Relaxed structures: LiO2

In LiO2, every O atom was replaced by S or Se. Each began in the structure of LiO2, and the atoms and the lattice relaxed within its symmetry.

LiO2 (Pa-3), relaxed in LDA (GPAW):
{"group": "Pa-3", "cell": {"a": 4.696}, "sites": [["Li", "4a", 0, 0, 0], ["O", "8c", 0.081, 0.581, 0.919]]}

LiO2 (Pa-3), relaxed in r2SCAN+D4 (VASP):
{"group": "Pa-3", "cell": {"a": 4.752}, "sites": [["Li", "4a", 0, 0, 0], ["O", "8c", 0.0815, 0.5815, 0.9185]]}

LiO2 (Pa-3), relaxed in WC (SIESTA):
{"group": "Pa-3", "cell": {"a": 4.804}, "sites": [["Li", "4a", 0, 0, 0], ["O", "8c", 0.0811, 0.5811, 0.9189]]}

LiS2 (Pa-3), unstable to distortion according to a learned potential, relaxed in r2SCAN (VASP):
{"group": "Pa-3", "cell": {"a": 6.052}, "sites": [["Li", "4a", 0, 0, 0], ["S", "8c", 0.0948, 0.5948, 0.9052]]}

LiS2 (Pa-3), unstable to distortion according to a learned potential, relaxed in PBEsol (VASP):
{"group": "Pa-3", "cell": {"a": 5.949}, "sites": [["Li", "4a", 0, 0, 0], ["S", "8c", 0.0968, 0.5968, 0.9032]]}

LiS2 (Pa-3), unstable to distortion according to a learned potential, relaxed in LDA (GPAW):
{"group": "Pa-3", "cell": {"a": 5.865}, "sites": [["Li", "4a", 0, 0, 0], ["S", "8c", 0.0984, 0.5984, 0.9016]]}

LiS2 (Pa-3), unstable to distortion according to a learned potential, relaxed in r2SCAN-L (VASP):
{"group": "Pa-3", "cell": {"a": 6.018}, "sites": [["Li", "4a", 0, 0, 0], ["S", "8c", 0.0956, 0.5956, 0.9044]]}

LiS2 (Pa-3), unstable to distortion according to a learned potential, relaxed in r2SCAN+D4 (VASP):
{"group": "Pa-3", "cell": {"a": 6.01}, "sites": [["Li", "4a", 0, 0, 0], ["S", "8c", 0.0954, 0.5954, 0.9046]]}

LiS2 (Pa-3), unstable to distortion according to a learned potential, relaxed in WC (SIESTA):
{"group": "Pa-3", "cell": {"a": 5.981}, "sites": [["Li", "4a", 0, 0, 0], ["S", "8c", 0.098, 0.598, 0.902]]}

LiSe2 (Pa-3), unstable to distortion according to a learned potential, relaxed in r2SCAN (VASP):
{"group": "Pa-3", "cell": {"a": 6.396}, "sites": [["Li", "4a", 0, 0, 0], ["Se", "8c", 0.1033, 0.6033, 0.8967]]}

LiSe2 (Pa-3), unstable to distortion according to a learned potential, relaxed in PBEsol (VASP):
{"group": "Pa-3", "cell": {"a": 6.262}, "sites": [["Li", "4a", 0, 0, 0], ["Se", "8c", 0.1066, 0.6066, 0.8934]]}

LiSe2 (Pa-3), unstable to distortion according to a learned potential, relaxed in LDA (GPAW):
{"group": "Pa-3", "cell": {"a": 6.175}, "sites": [["Li", "4a", 0, 0, 0], ["Se", "8c", 0.1077, 0.6077, 0.8923]]}

LiSe2 (Pa-3), unstable to distortion according to a learned potential, relaxed in r2SCAN-L (VASP):
{"group": "Pa-3", "cell": {"a": 6.397}, "sites": [["Li", "4a", 0, 0, 0], ["Se", "8c", 0.1041, 0.6041, 0.8959]]}

LiSe2 (Pa-3), unstable to distortion according to a learned potential, relaxed in r2SCAN+D4 (VASP):
{"group": "Pa-3", "cell": {"a": 6.347}, "sites": [["Li", "4a", 0, 0, 0], ["Se", "8c", 0.1041, 0.6041, 0.8959]]}

LiSe2 (Pa-3), unstable to distortion according to a learned potential, relaxed in HSE06 (VASP):
{"group": "Pa-3", "cell": {"a": 6.367}, "sites": [["Li", "4a", 0, 0, 0], ["Se", "8c", 0.1032, 0.6032, 0.8968]]}

LiSe2 (Pa-3), unstable to distortion according to a learned potential, relaxed in WC (SIESTA):
{"group": "Pa-3", "cell": {"a": 6.311}, "sites": [["Li", "4a", 0, 0, 0], ["Se", "8c", 0.1082, 0.6082, 0.8918]]}
